Relaxed structures from a DFT study of a Ga vacancy near the interface of Al2O3 on GaN(0001)

They can include metastable forms and reference structures, such as a clean host or a free molecule. Learned potentials proposed many of the starting structures, and made any amorphous part.

A periodic cell (Al52Ga74H4N75O79, charge +1), relaxed in r2SCAN:
284
Lattice="11.4785 0 0 -0.4415 11.47 0 -0.3313 -0.3754 23.6772" pbc="T T T"
N 5.589 3.273 0.009
N 0.797 10.105 0.045
N 8.734 2.498 0.131
N 2.533 4.037 0.107
N 7.85 5.537 0.082
N 6.54 0.199 0.239
N 0.338 1.72 0.197
N 10.946 4.822 0.152
N 4.765 6.293 0.214
N 6.968 8.586 0.162
N 3.911 9.377 0.215
N 1.699 7.086 0.29
N 10.04 7.852 0.329
N 9.155 10.917 0.296
Ga 5.157 1.51 0.671
Ga 2.164 2.219 0.706
Ga 7.348 3.78 0.701
Ga 2.548 10.646 0.745
Ga 8.301 0.767 0.849
Ga 10.475 3.038 0.779
Ga 4.318 4.501 0.789
Ga 1.222 5.266 0.821
Ga 9.559 6.025 0.841
Ga 6.565 6.806 0.812
Ga 0.346 8.378 0.845
Ga 5.68 9.854 0.836
Ga 10.973 11.364 0.79
Ga 3.498 7.588 0.862
Ga 8.677 9.116 0.904
N 5.18 1.472 2.663
N 2.123 2.233 2.682
N 10.504 3.006 2.734
N 7.384 3.798 2.731
N 2.55 10.634 2.715
N 10.975 11.408 2.736
N 8.294 0.745 2.777
N 4.323 4.546 2.775
N 1.218 5.287 2.769
N 9.569 6.039 2.818
N 6.552 6.907 2.806
N 3.474 7.562 2.82
N 0.364 8.342 2.787
N 8.73 9.141 2.834
N 5.663 9.899 2.778
Ga 3.433 0.952 3.34
Ga 5.632 3.229 3.349
Ga 6.514 0.236 3.355
Ga 0.361 1.731 3.359
Ga 8.725 2.537 3.373
Ga 2.551 4.007 3.374
Ga 10.926 4.78 3.406
Ga 7.777 5.577 3.429
Ga 4.841 6.311 3.428
Ga 1.69 7.059 3.411
Ga 10.059 7.834 3.388
Ga 3.886 9.381 3.369
Ga 0.803 10.132 3.399
Ga 9.198 10.945 3.381
Ga 6.98 8.681 3.554
N 6.539 0.205 5.3
N 3.415 0.921 5.3
N 0.346 1.721 5.319
N 8.726 2.533 5.331
N 5.619 3.17 5.305
N 2.542 4.008 5.335
N 10.02 7.834 5.337
N 3.944 9.341 5.317
N 0.801 10.101 5.343
N 9.206 10.939 5.327
N 10.875 4.8 5.363
N 1.729 7.041 5.361
N 7.556 5.62 5.485
N 5.048 6.235 5.479
Ga 8.298 0.721 5.947
Ga 8.685 9.153 5.893
Ga 5.763 9.843 5.86
Ga -0.064 -0.071 5.991
Ga 5.173 1.402 5.955
Ga 2.106 2.2 5.979
Ga 10.5 2.986 5.991
Ga 7.336 3.71 5.992
Ga 4.336 4.438 5.966
Ga 1.205 5.272 6
Ga 9.524 6.084 5.995
N 6.481 6.602 6.008
Ga 3.525 7.572 5.976
Ga 0.353 8.322 5.983
Ga 2.573 10.609 5.97
N 6.496 6.657 7.572
N 8.744 9.055 7.844
N 5.652 9.823 7.817
N -0.075 -0.124 7.941
N 8.297 0.641 7.892
N 5.169 1.391 7.894
N 2.088 2.162 7.935
N 10.513 2.929 7.945
N 7.397 3.664 7.919
N 4.29 4.432 7.888
N 9.582 5.997 7.917
N 3.431 7.536 7.897
N 0.341 8.286 7.927
N 2.538 10.591 7.911
N 1.203 5.234 7.962
Ga 4.746 6.224 8.424
Ga 6.969 8.543 8.388
Ga 6.523 0.15 8.523
Ga 5.619 3.164 8.525
Ga 7.826 5.452 8.5
Ga 3.879 9.334 8.508
Ga 9.186 10.846 8.548
Ga 3.415 0.893 8.588
Ga 0.342 1.639 8.636
Ga 8.743 2.405 8.554
Ga 2.543 3.935 8.555
Ga 10.893 4.725 8.584
Ga 1.669 7.03 8.57
Ga 10.056 7.768 8.559
Ga 0.792 10.056 8.607
N 4.8 6.284 10.344
N 6.983 8.594 10.334
N 5.629 3.21 10.434
N 3.858 9.345 10.444
N 6.494 0.199 10.465
N 3.397 0.895 10.537
N 8.741 2.414 10.483
N 2.592 3.947 10.507
N 10.867 4.719 10.55
N 7.8 5.505 10.46
N 1.699 7.003 10.543
N 10.069 7.726 10.505
N 9.212 10.846 10.491
N 0.343 1.608 10.627
N 0.804 9.991 10.566
Ga 7.391 3.686 11.036
Ga 4.376 4.524 11.049
Ga 1.219 5.193 11.004
Ga 6.51 6.832 11.043
Ga 3.5 7.554 11.045
Ga 8.763 9.068 11.047
Ga 5.64 9.871 11.017
Ga 10.473 2.901 11.149
Ga 8.278 0.623 11.167
Ga 5.155 1.471 11.16
Ga 2.123 2.182 11.217
Ga 9.524 5.997 11.249
Ga 0.338 8.212 11.24
Ga 2.542 10.579 11.203
Ga -0.516 11.239 11.287
H 8.297 0.547 12.698
O 1.101 5.025 12.832
O 6.595 7.393 12.786
O 3.895 7.476 12.844
O 5.341 9.975 12.835
O 4.828 1.892 12.932
O 7.325 3.371 12.86
O 4.772 4.759 12.886
O 9.073 8.954 12.879
O 1.835 2.449 13.051
O 10.393 2.997 13.078
O 9.027 6.119 13.104
O 0.223 7.846 13.142
O -0.245 10.703 13.082
O 2.565 10.825 13.082
Al 8.146 7.67 13.639
Al 5.606 3.289 13.727
Al 0.501 3.593 13.792
Al 5.297 8.369 13.78
Al 8.725 2.902 13.885
Al 4.028 6.048 13.897
Al 0.84 6.379 13.932
Al 4.187 10.892 13.91
Al 10.568 9.2 14.052
Al 1.137 11.136 14.303
Al 2.822 2.403 14.547
O 8.654 1.325 14.734
O 2.433 6.2 14.747
O -0.291 5.234 14.818
O 6.969 8.614 14.825
Al 9.338 5.734 14.898
O 4.26 9.413 14.944
O 5.54 0.454 15.007
O 4.116 3.595 14.977
O 5.092 6.85 15.026
O 9.647 7.622 15.075
O 3.04 0.747 15.217
O 0.419 0.78 15.176
O 6.656 2.974 15.209
O 8.982 4.015 15.182
O 0.711 9.619 15.22
O 9.438 10.243 15.192
Al 10.144 0.5 15.365
O 1.345 3.153 15.366
Al 7.026 1.169 15.581
O 7.532 5.94 15.631
Al 7.955 9.641 15.922
Al 6.502 7.316 16.105
Al 7.462 4.222 16.28
Al 4.501 0.841 16.49
Al 2.424 6.501 16.497
Al 0.616 1.979 16.641
Al -0.16 5.074 16.628
Al 4.075 9.166 16.64
O 7.262 11.095 16.554
Al 4.34 3.971 16.71
O 10.32 1.451 16.836
O 2.592 8.226 16.834
O 0.745 6.513 16.879
Al 0.977 9.101 16.883
O 9.73 5.835 16.958
Al 9.621 7.619 17.008
O 7.968 8.272 17.061
O 6.149 1.444 17.195
O 3.814 2.376 17.269
O 5.919 4.532 17.349
O 5.328 8.056 17.331
O 3.224 5.218 17.405
O 10.764 8.914 17.427
O -0.019 3.567 17.519
O 3.975 10.756 17.452
O 8.498 3.832 17.774
Al 9.56 2.472 18.029
Al 7.148 0.375 18.073
O 1.515 1.407 18.121
O 1.552 9.862 18.474
Al 9.054 5.376 18.698
O 8.492 1.199 18.76
Al 3.28 2.33 18.953
O 9.694 7.239 19.002
Al 5.071 7.69 19.051
Al 10.263 9.316 19.11
Al 1.526 -0.014 19.208
Al 5.885 4.651 19.175
O 5.901 10.81 19.251
O -0.638 11.036 19.308
Al 0.3 3.492 19.401
O 2.127 3.693 19.362
Al 2.927 5.335 19.381
O 4.646 6.024 19.41
O 3.744 8.821 19.427
O 8.676 10.133 19.371
Al 4.086 10.662 19.356
O 10.559 2.213 19.513
O 10.694 4.977 19.471
O 1.665 6.654 19.464
O 3.395 0.619 19.607
Al 9.855 0.518 19.69
O 4.8 3.293 19.67
O 7.522 5.221 19.709
Al 1.94 8.458 19.657
Al -0.206 6.686 19.831
O 6.486 8.112 19.946
Al 7.103 9.705 19.876
O 0.106 8.524 20.089
O 1.577 -0.268 21.141
O 0.532 3.648 21.338
O 3.049 5.159 21.323
O 3.973 10.631 21.336
O 9.313 0.652 21.427
O 6.72 2.108 21.368
O 2.036 8.658 21.484
O 3.405 2.307 21.574
Al 5.228 2.968 21.55
O 8.952 3.887 21.607
O 5.799 4.792 21.564
Al 7.591 5.154 21.65
O 10.78 6.344 21.58
O 7.233 9.777 21.647
Al 3.164 0.473 21.673
O 8.017 6.938 21.744
O 4.827 7.655 21.769
O 10.021 9.276 21.769
Al 0.47 9.603 21.767
Al 8.338 2.159 21.913
Al 2.235 3.667 21.885
Al 10.601 4.548 21.936
Al 6.625 8.087 21.894
Al 4.478 5.913 22.02
Al 3.66 9.015 22.027
Al 9.622 7.544 22.172
Al 8.758 10.496 22.15
H 6.243 -0.213 22.895
H -0.014 1.331 22.852
H 1.383 6.742 22.946
N 3.091 0.53 23.658

A periodic cell (Al52Ga74H4N75O79, charge +1), relaxed in r2SCAN:
284
Lattice="11.4785 0 0 -0.4415 11.47 0 -0.3313 -0.3754 23.6772" pbc="T T T"
N 0.794 10.059 0.048
N 8.738 2.418 0.119
N 2.524 3.978 0.078
N 10.949 4.759 0.131
N 7.859 5.462 0.059
N 0.335 1.65 0.192
N 4.757 6.235 0.197
N 6.956 8.503 0.194
N 3.912 9.341 0.215
N 6.534 0.118 0.273
N 1.683 7.037 0.256
N 10.031 7.802 0.33
N 9.146 10.843 0.312
Ga 5.16 1.447 0.677
Ga 2.158 2.167 0.696
Ga 7.356 3.702 0.675
Ga 10.477 2.975 0.761
Ga 4.311 4.434 0.755
Ga 1.226 5.215 0.795
Ga 9.567 5.964 0.819
Ga 6.564 6.695 0.817
Ga 3.481 7.544 0.829
Ga 0.339 8.329 0.839
Ga 2.543 10.601 0.752
Ga 10.961 11.302 0.804
Ga 8.296 0.695 0.861
Ga 8.664 9.044 0.93
Ga 5.674 9.772 0.881
N 5.193 1.395 2.677
N 2.113 2.171 2.671
N 10.51 2.936 2.714
N 7.41 3.676 2.683
N 4.31 4.452 2.712
N 1.235 5.238 2.739
N 2.539 10.596 2.722
N 8.286 0.646 2.791
N 9.61 5.971 2.783
N 6.557 6.688 2.817
N 3.438 7.539 2.76
N 0.343 8.303 2.778
N 5.673 9.774 2.848
N 10.941 11.336 2.752
N 8.679 9.035 2.881
Ga 3.433 0.913 3.344
Ga 5.642 3.182 3.319
Ga 6.511 0.14 3.382
Ga 0.359 1.663 3.35
Ga 8.744 2.435 3.362
Ga 2.554 3.948 3.356
Ga 10.962 4.708 3.374
Ga 4.753 6.233 3.404
Ga 1.674 7.018 3.39
Ga 10.056 7.765 3.392
Ga 3.858 9.326 3.386
Ga 0.791 10.084 3.405
Ga 9.168 10.843 3.408
Ga 7.872 5.403 3.456
Ga 6.937 8.437 3.5
N 6.524 0.146 5.335
N 3.437 0.935 5.307
N 0.352 1.663 5.312
N 8.758 2.441 5.318
N 5.688 3.245 5.279
N 2.54 3.962 5.316
N 10.956 4.72 5.328
N 4.645 6.278 5.296
N 1.629 7.04 5.337
N 10.009 7.753 5.348
N 3.851 9.359 5.339
N 0.764 10.084 5.353
N 9.155 10.842 5.364
N 6.873 8.376 5.626
Ga 7.481 3.833 5.837
Ga 5.203 1.467 5.941
Ga 4.335 4.519 5.893
Ga 9.55 5.935 5.896
Ga 3.416 7.56 5.93
Ga 11.386 -0.095 5.997
Ga 8.281 0.68 5.976
Ga 2.108 2.195 5.968
Ga 10.524 2.939 5.963
Ga 1.235 5.254 5.973
Ga 0.326 8.295 5.988
Ga 8.807 9.077 6.045
Ga 5.558 9.898 6.039
Ga 2.524 10.635 5.979
N 6.712 7.125 6.213
N 6.582 7.08 7.588
N 7.415 3.817 7.813
N 4.325 4.556 7.843
N -0.071 -0.063 7.949
N 8.289 0.713 7.924
N 5.171 1.504 7.885
N 2.101 2.232 7.93
N 10.527 2.977 7.921
N 1.218 5.288 7.945
N 9.592 6.052 7.858
N 3.419 7.628 7.885
N 0.341 8.335 7.939
N 2.518 10.665 7.926
N 8.79 9.148 7.958
N 5.595 9.979 7.954
Ga 4.734 6.344 8.396
Ga 8.741 2.509 8.507
Ga 5.644 3.285 8.463
Ga 2.575 4.01 8.528
Ga 7.857 5.56 8.486
Ga 6.984 8.788 8.525
Ga 6.503 0.29 8.582
Ga 3.422 0.968 8.583
Ga 0.359 1.703 8.629
Ga 10.907 4.772 8.552
Ga 1.672 7.08 8.57
Ga 10.072 7.808 8.588
Ga 3.836 9.41 8.562
Ga 0.783 10.11 8.619
Ga 9.21 10.95 8.604
N 4.824 6.377 10.318
N 8.739 2.512 10.442
N 5.646 3.296 10.389
N 7.806 5.597 10.438
N 6.995 8.719 10.43
N 6.493 0.3 10.52
N 3.403 0.962 10.536
N 2.614 4.019 10.486
N 10.875 4.783 10.523
N 1.709 7.061 10.548
N 10.075 7.785 10.53
N 3.852 9.415 10.489
N 9.22 10.936 10.541
N 0.352 1.675 10.62
N 0.801 10.052 10.579
Ga 7.393 3.771 11.025
Ga 4.398 4.606 11.023
Ga 1.227 5.248 10.993
Ga 6.523 6.923 11.046
Ga 10.477 2.968 11.128
Ga 3.504 7.617 11.061
Ga 8.788 9.151 11.094
Ga 5.63 9.971 11.065
Ga 8.286 0.734 11.174
Ga 5.147 1.573 11.165
Ga 2.133 2.256 11.202
Ga 2.535 10.651 11.217
Ga -0.059 -0.157 11.312
Ga 9.538 6.054 11.252
Ga 0.35 8.268 11.257
H 8.343 0.728 12.705
O 7.324 3.424 12.848
O 1.088 5.056 12.818
O 6.61 7.41 12.806
O 4.797 1.987 12.928
O 4.781 4.814 12.865
O 3.908 7.507 12.853
O 9.089 8.988 12.915
O 5.355 10.006 12.877
O 1.839 2.489 13.036
O 10.39 3.027 13.058
O 9.038 6.141 13.102
O -0.235 10.739 13.096
O 2.568 10.855 13.097
O 0.231 7.88 13.155
Al 5.609 3.352 13.725
Al 8.163 7.69 13.658
Al 0.501 3.617 13.785
Al 5.314 8.383 13.798
Al 8.721 2.91 13.868
Al 4.028 6.072 13.901
Al 0.835 6.4 13.934
Al 4.178 10.886 13.937
Al 10.584 9.232 14.072
Al 1.141 11.17 14.321
Al 2.842 2.437 14.523
O 8.65 1.34 14.747
O 2.431 6.219 14.742
O -0.29 5.241 14.814
O 6.976 8.624 14.842
Al 9.339 5.736 14.898
O 5.524 0.483 14.999
O 4.117 3.654 14.972
O 5.097 6.861 15.032
O 4.262 9.415 14.964
O 9.644 7.623 15.085
O 0.412 0.807 15.178
O 3.032 0.778 15.218
O 6.649 2.987 15.202
O 8.978 4.019 15.17
O 0.713 9.646 15.234
O 9.446 10.257 15.216
Al 10.141 0.517 15.376
O 1.354 3.171 15.352
Al 7.017 1.181 15.582
O 7.533 5.942 15.635
Al 7.964 9.644 15.94
Al 6.507 7.318 16.116
Al 7.463 4.223 16.278
Al 4.493 0.851 16.493
Al 2.421 6.505 16.496
Al 0.624 1.994 16.64
Al -0.152 5.074 16.625
O 7.246 11.094 16.55
Al 4.338 3.985 16.714
Al 4.077 9.162 16.658
O 10.32 1.462 16.845
O 2.592 8.226 16.834
O 0.739 6.526 16.865
Al 0.975 9.096 16.889
O 9.731 5.822 16.959
Al 9.622 7.606 17.017
O 7.972 8.27 17.074
O 6.146 1.446 17.199
O 3.81 2.386 17.262
O 5.33 8.048 17.341
O 5.921 4.531 17.357
O 3.218 5.225 17.407
O 10.762 8.903 17.433
O 0.016 3.575 17.515
O 3.977 10.759 17.452
O 8.497 3.816 17.767
Al 9.53 2.443 18.043
Al 7.13 0.358 18.075
O 1.512 1.397 18.122
O 1.552 9.847 18.478
Al 9.056 5.356 18.698
O 8.48 1.166 18.77
Al 3.286 2.313 18.953
O 9.695 7.22 19.005
Al 5.071 7.667 19.059
Al 10.262 9.294 19.119
Al 1.525 -0.028 19.208
Al 5.887 4.627 19.188
O 5.898 10.783 19.254
O -0.639 11.015 19.305
Al 0.303 3.466 19.388
O 2.134 3.675 19.361
Al 2.921 5.32 19.38
O 4.645 6 19.418
O 3.743 8.801 19.42
O 8.674 10.105 19.387
Al 4.083 10.643 19.36
O 10.55 2.192 19.506
O 10.692 4.954 19.469
O 1.659 6.636 19.46
O 3.39 0.596 19.601
Al 9.853 0.486 19.694
O 4.807 3.257 19.664
O 7.528 5.193 19.711
Al 1.939 8.44 19.658
Al -0.208 6.662 19.835
Al 7.099 9.678 19.891
O 6.487 8.082 19.953
O 0.107 8.502 20.093
O 1.574 -0.296 21.143
O 6.726 2.061 21.349
O 0.53 3.61 21.316
O 3.041 5.13 21.315
O 3.974 10.605 21.332
O 9.319 0.602 21.431
Al 5.234 2.917 21.545
O 5.798 4.749 21.549
O 2.041 8.634 21.483
O 3.406 2.27 21.561
O 8.952 3.834 21.594
O 10.774 6.307 21.579
Al 3.162 0.441 21.677
Al 7.593 5.106 21.652
O 8.01 6.896 21.75
O 7.223 9.735 21.667
O 4.824 7.622 21.769
O 10.018 9.235 21.771
Al 0.471 9.571 21.77
Al 8.34 2.106 21.906
Al 2.233 3.628 21.861
Al 10.599 4.501 21.918
Al 6.621 8.042 21.911
Al 4.476 5.875 22.007
Al 3.664 8.989 22.03
Al 9.616 7.504 22.175
Al 8.755 10.448 22.163
H -0.015 1.247 22.848
H 6.235 -0.315 22.929
H 1.35 6.695 22.913
N 3.092 0.482 23.657
N 5.262 2.828 23.664

A periodic cell (Al52Ga74H4N75O79, charge +1), relaxed in r2SCAN:
284
Lattice="11.4785 0 0 -0.4415 11.47 0 -0.3313 -0.3754 23.6772" pbc="T T T"
N 7.872 5.5 0.024
N 0.802 10.088 0.038
N 8.755 2.456 0.092
N 2.534 4.003 0.063
N 10.973 4.795 0.092
N 0.349 1.681 0.171
N 4.77 6.262 0.175
N 1.703 7.071 0.241
N 6.971 8.543 0.167
N 3.919 9.368 0.191
N 6.556 0.172 0.254
N 10.054 7.839 0.289
N 9.155 10.894 0.301
Ga 7.344 3.732 0.6
Ga 5.161 1.478 0.657
Ga 2.166 2.195 0.686
Ga 10.5 3.019 0.721
Ga 4.318 4.463 0.732
Ga 2.552 10.624 0.739
Ga 1.243 5.25 0.772
Ga 9.596 6.003 0.771
Ga 6.574 6.738 0.786
Ga 3.501 7.573 0.813
Ga 0.355 8.356 0.827
Ga 5.681 9.821 0.834
Ga 10.975 11.336 0.791
Ga 8.314 0.748 0.863
Ga 8.69 9.08 0.889
N 7.352 3.709 2.568
N 5.178 1.426 2.662
N 2.112 2.203 2.665
N 10.531 2.996 2.674
N 4.314 4.483 2.695
N 1.264 5.279 2.716
N 9.639 6.008 2.721
N 3.467 7.567 2.749
N 2.54 10.616 2.709
N 10.954 11.378 2.74
N 8.302 0.735 2.826
N 6.575 6.748 2.784
N 0.364 8.327 2.768
N 8.729 9.091 2.816
N 5.667 9.848 2.775
Ga 3.42 0.93 3.333
Ga 0.348 1.707 3.334
Ga 8.733 2.572 3.27
Ga 5.63 3.204 3.295
Ga 2.56 3.979 3.345
Ga 7.884 5.414 3.292
Ga 6.509 0.185 3.357
Ga 10.993 4.766 3.362
Ga 4.785 6.26 3.378
Ga 1.702 7.052 3.385
Ga 10.064 7.792 3.367
Ga 3.878 9.359 3.366
Ga 0.794 10.11 3.397
Ga 9.182 10.887 3.389
Ga 6.966 8.539 3.452
N 8.786 3.211 5.138
N 8.322 4.816 5.13
N 6.473 0.203 5.321
N 3.377 0.92 5.301
N 0.296 1.71 5.304
N 5.56 3.19 5.274
N 2.531 3.954 5.309
N 11.104 4.798 5.316
N 4.578 6.228 5.27
N 1.676 7.077 5.337
N 10.04 7.756 5.329
N 7.002 8.754 5.338
N 3.847 9.37 5.322
N 0.75 10.105 5.347
N 9.194 10.892 5.349
Ga 4.276 4.497 5.938
Ga 11.389 -0.066 6.007
Ga 5.113 1.431 5.969
Ga 2.074 2.197 5.973
Ga 10.572 3.076 5.966
Ga 1.312 5.296 5.996
Ga 9.705 5.951 5.959
Ga 3.455 7.583 5.963
Ga 0.331 8.315 5.988
Ga 8.743 9.024 5.995
Ga 5.591 9.821 5.983
Ga 2.513 10.616 5.979
Ga 8.184 0.367 6.072
Ga 7.159 3.705 6.103
N 8.271 0.665 7.931
N 5.142 1.452 7.91
N 2.073 2.201 7.934
N 10.5 2.962 7.918
N 4.294 4.502 7.88
N 9.6 6.006 7.897
N 3.412 7.584 7.907
N 0.33 8.309 7.939
N 8.765 9.096 7.935
N 5.613 9.9 7.923
N 2.512 10.625 7.927
N -0.086 -0.09 7.954
N 7.362 3.724 7.97
N 1.22 5.268 7.966
N 6.53 6.825 8.033
Ga 8.736 2.459 8.547
Ga 7.837 5.538 8.549
Ga 4.754 6.303 8.458
Ga 6.965 8.625 8.502
Ga 6.462 0.211 8.599
Ga 3.386 0.924 8.598
Ga 0.33 1.675 8.634
Ga 5.573 3.223 8.57
Ga 2.553 3.977 8.557
Ga 10.907 4.753 8.59
Ga 1.669 7.063 8.587
Ga 10.055 7.777 8.591
Ga 3.845 9.366 8.557
Ga 0.774 10.077 8.622
Ga 9.207 10.867 8.611
N 4.765 6.322 10.406
N 6.978 8.681 10.45
N 6.467 0.263 10.529
N 3.379 0.923 10.547
N 8.731 2.45 10.475
N 5.607 3.249 10.473
N 2.588 3.975 10.51
N 7.81 5.53 10.522
N 10.057 7.749 10.538
N 3.841 9.382 10.489
N 9.204 10.89 10.539
N 0.327 1.638 10.622
N 10.868 4.744 10.555
N 1.687 7.034 10.564
N 0.783 10.018 10.581
Ga 1.217 5.22 11.013
Ga 7.38 3.717 11.058
Ga 4.357 4.565 11.087
Ga 6.501 6.876 11.06
Ga 3.478 7.594 11.092
Ga 8.765 9.108 11.102
Ga 5.617 9.927 11.08
Ga 8.268 0.673 11.196
Ga 5.112 1.521 11.21
Ga 2.103 2.213 11.204
Ga 10.465 2.931 11.156
Ga 2.52 10.608 11.219
Ga 9.529 6.021 11.286
Ga 0.326 8.237 11.264
Ga -0.52 11.273 11.314
H 8.307 0.615 12.726
O 1.103 5.03 12.84
O 6.583 7.402 12.823
O 7.31 3.358 12.875
O 4.778 4.794 12.916
O 3.884 7.514 12.886
O 9.076 8.963 12.924
O 5.321 10.014 12.888
O 4.732 1.963 12.978
O 1.825 2.445 13.033
O 10.393 3.007 13.084
O 9.03 6.131 13.135
O -0.254 10.713 13.1
O 2.546 10.827 13.091
O 0.22 7.85 13.16
Al 8.138 7.676 13.668
Al 5.602 3.324 13.76
Al 0.519 3.587 13.798
Al 5.296 8.399 13.814
Al 8.724 2.905 13.897
Al 4.032 6.077 13.923
Al 0.841 6.381 13.944
Al 4.145 10.909 13.964
Al 10.569 9.2 14.083
Al 1.131 11.131 14.314
Al 2.881 2.388 14.485
O 8.663 1.331 14.753
O -0.281 5.232 14.832
O 2.433 6.205 14.759
Al 9.345 5.739 14.921
O 6.967 8.629 14.852
O 5.552 0.477 15.011
O 4.128 3.613 14.994
O 4.248 9.428 14.98
O 5.088 6.87 15.06
O 9.648 7.628 15.1
O 3.075 0.728 15.197
O 0.434 0.776 15.194
O 6.661 2.981 15.225
O 8.976 4.025 15.186
O 0.71 9.609 15.228
O 9.445 10.252 15.222
O 1.391 3.134 15.343
Al 10.158 0.509 15.378
Al 7.037 1.177 15.597
O 7.531 5.95 15.65
Al 7.962 9.648 15.945
Al 6.505 7.327 16.131
Al 7.46 4.23 16.291
Al 4.516 0.848 16.503
Al 2.432 6.508 16.505
Al 0.645 1.997 16.634
Al -0.143 5.096 16.637
O 7.26 11.099 16.566
Al 4.336 3.97 16.725
Al 4.08 9.17 16.672
O 10.336 1.483 16.832
O 0.744 6.555 16.87
O 2.605 8.225 16.851
Al 0.975 9.072 16.886
O 9.737 5.833 16.961
Al 9.619 7.618 17.026
O 7.969 8.277 17.083
O 6.158 1.452 17.211
O 3.815 2.37 17.274
O 5.918 4.533 17.362
O 3.219 5.221 17.413
O 5.336 8.063 17.354
O 10.761 8.913 17.433
O 0.044 3.59 17.505
O 3.991 10.764 17.466
O 8.504 3.829 17.774
Al 9.541 2.458 18.032
Al 7.143 0.369 18.085
O 1.519 1.411 18.128
O 1.555 9.852 18.467
Al 9.063 5.368 18.698
O 8.494 1.185 18.764
Al 3.291 2.318 18.962
O 9.699 7.226 19.002
Al 5.077 7.684 19.068
Al 10.274 9.318 19.113
Al 1.538 -0.021 19.199
Al 5.891 4.643 19.191
O 5.911 10.8 19.264
O -0.626 11.033 19.296
Al 0.319 3.474 19.374
O 2.146 3.686 19.361
Al 2.928 5.331 19.375
O 4.649 6.017 19.418
O 3.75 8.818 19.432
O 8.685 10.126 19.369
Al 4.098 10.657 19.366
O 10.562 2.209 19.492
O 10.706 4.964 19.462
O 1.669 6.65 19.452
O 3.396 0.6 19.598
Al 9.869 0.506 19.68
O 4.813 3.27 19.662
O 7.533 5.22 19.699
Al 1.945 8.454 19.65
Al -0.196 6.678 19.818
O 6.5 8.101 19.947
Al 7.116 9.694 19.88
O 0.112 8.515 20.083
O 1.579 -0.28 21.135
O 6.737 2.084 21.335
O 0.539 3.618 21.301
O 3.048 5.147 21.307
O 3.984 10.626 21.331
O 9.334 0.631 21.413
O 3.402 2.282 21.537
Al 5.238 2.934 21.529
O 5.81 4.77 21.526
O 2.043 8.651 21.474
O 8.962 3.861 21.569
Al 7.605 5.139 21.632
O 10.791 6.332 21.557
Al 3.165 0.457 21.668
O 8.028 6.928 21.725
O 7.242 9.761 21.653
Al 2.239 3.643 21.844
O 4.836 7.642 21.753
O 10.03 9.275 21.753
Al 0.478 9.594 21.762
Al 8.356 2.133 21.878
Al 10.613 4.527 21.882
Al 6.635 8.068 21.895
Al 4.488 5.895 21.985
Al 3.67 9.006 22.008
Al 9.635 7.537 22.139
Al 8.766 10.485 22.152
H 0.008 1.27 22.827
H 6.276 -0.238 22.91
H 1.372 6.735 22.898
N 3.096 0.507 23.648
N 5.251 2.854 23.616
